Relaxed crystal structures

Cu2O(SO4) (C2/m), relaxed in r2SCAN:
{"group": "C2/m", "cell": {"a": 9.352, "b": 6.302, "c": 7.67, "beta": 122.55}, "sites": [["Cu", "4e", 0.25, 0.25, 0], ["Cu", "4i", 0.0723, 0, 0.2183], ["S", "4i", 0.4014, 0, 0.6842], ["O", "4i", 0.1505, 0, 0.0214], ["O", "4i", 0.2975, 0, 0.4571], ["O", "4i", 0.3012, 0, 0.7782], ["O", "8j", 0.0137, 0.3076, 0.7494]]}
